Relaxed structures: P63mc InN(11-20) on Fm-3m CsF(100)

1 cell of InN(11-20) on 2 of CsF(100), with [1-100] along [001]; the film is strained by +4.0% and −3.0% in the plane and +0.0% along its normal. The learned potential PET-MAD placed the film on the substrate, for up to three pairs of terminations. DFT then relaxed up to 6 Å on each side of the interface, with the rest of the substrate held and the rest of the film rigid, and the same atoms of each slab alone.

The interface (14 Cs, 14 F, 26 In and 26 N atoms), relaxed in r2SCAN+rVV10:
80
Lattice="4.2077 4.2077 0 -4.2077 4.2077 0 0 0 56" pbc="T T F"
Cs -0.002 4.209 7.059
Cs 4.205 4.209 7.059
F 2.099 2.104 7.17
F 2.099 6.312 7.17
F -0.001 0.008 10.003
F -0.001 4.216 10.003
Cs -2.097 2.112 10.073
Cs 2.111 2.112 10.073
Cs 0 0 13.062
F -2.104 2.104 13.062
F 2.104 2.104 13.062
Cs 0 4.208 13.062
F 0 0 16.037
Cs -2.104 2.104 16.037
Cs 2.104 2.104 16.037
F 0 4.208 16.037
Cs 0 0 19.013
F -2.104 2.104 19.013
F 2.104 2.104 19.013
Cs 0 4.208 19.013
F 0.025 4.184 21.922
F 0.022 8.388 21.922
Cs -2.083 2.103 22.051
Cs -2.105 6.29 22.054
Cs 4.039 4.18 25.027
Cs 0.038 4.387 25.026
F -2.044 2.147 25.513
F -2.137 6.263 25.512
N 0.108 3.439 27.647
N -3.426 4.112 27.647
In -1.868 2.724 27.75
In 1.496 1.88 27.75
In 3.758 3.981 29.378
In 0.239 4.67 29.377
N 2.21 5.528 29.37
N -1.308 6.218 29.37
In 1.653 1.878 31.163
In -1.865 2.567 31.162
N 0.111 3.434 31.164
N -3.421 4.109 31.164
In 3.758 3.982 32.924
In 0.238 4.67 32.923
N 2.213 5.538 32.924
N -1.317 6.215 32.924
In 1.654 1.878 34.695
In -1.865 2.566 34.694
N 0.11 3.434 34.694
N -3.421 4.112 34.695
In 3.758 3.982 36.465
In 0.238 4.67 36.465
N 2.213 5.538 36.465
N -1.317 6.215 36.465
In 1.654 1.878 38.236
In -1.865 2.566 38.235
N 0.11 3.434 38.235
N -3.421 4.112 38.236
In 3.758 3.982 40.007
In 0.238 4.67 40.006
N 2.213 5.538 40.006
N -1.317 6.215 40.006
In 1.654 1.878 41.777
In -1.865 2.566 41.776
N 0.11 3.434 41.776
N -3.421 4.112 41.777
In 3.758 3.982 43.548
In 0.238 4.67 43.547
N 2.213 5.538 43.547
N -1.317 6.215 43.548
In 1.64 1.876 45.289
In -1.862 2.58 45.287
N 0.113 3.451 45.325
N -3.438 4.108 45.326
In 3.732 3.957 47.123
In 0.264 4.698 47.12
N 2.227 5.549 47.088
N -1.329 6.203 47.088
In 1.391 1.841 48.628
In -1.828 2.83 48.627
N 0.139 3.457 48.867
N -3.442 4.082 48.868

The strained slab of P63mc InN(11-20) alone (26 In and 26 N atoms), relaxed in r2SCAN+rVV10:
52
Lattice="4.2077 4.2077 0 -4.2077 4.2077 0 0 0 34.56" pbc="T T F"
N 0.119 3.471 6.649
N -3.455 4.104 6.648
In 1.394 1.863 6.87
In -1.847 2.829 6.87
In 3.727 3.976 8.395
In 0.248 4.705 8.395
N 2.213 5.556 8.427
N -1.332 6.218 8.427
In 1.634 1.887 10.218
In -1.871 2.59 10.218
N 0.105 3.459 10.197
N -3.444 4.118 10.197
In 3.75 3.992 11.969
In 0.231 4.68 11.968
N 2.206 5.548 11.968
N -1.325 6.226 11.969
In 1.646 1.888 13.739
In -1.873 2.577 13.738
N 0.102 3.445 13.739
N -3.429 4.122 13.739
In 3.75 3.992 15.51
In 0.231 4.68 15.509
N 2.206 5.548 15.509
N -1.325 6.226 15.51
In 1.646 1.888 17.28
In -1.873 2.577 17.279
N 0.102 3.445 17.28
N -3.429 4.122 17.28
In 3.75 3.992 19.051
In 0.231 4.68 19.05
N 2.206 5.548 19.05
N -1.325 6.226 19.051
In 1.646 1.888 20.822
In -1.873 2.577 20.821
N 0.102 3.445 20.821
N -3.429 4.122 20.821
In 3.75 3.992 22.592
In 0.231 4.68 22.591
N 2.206 5.548 22.591
N -1.325 6.226 22.592
In 1.633 1.886 24.333
In -1.87 2.591 24.332
N 0.105 3.461 24.37
N -3.445 4.119 24.37
N 2.219 5.56 26.132
N -1.337 6.214 26.133
In 3.725 3.968 26.167
In 0.257 4.708 26.165
In 1.383 1.851 27.672
In -1.835 2.841 27.671
N 0.131 3.468 27.911
N -3.45 4.092 27.913
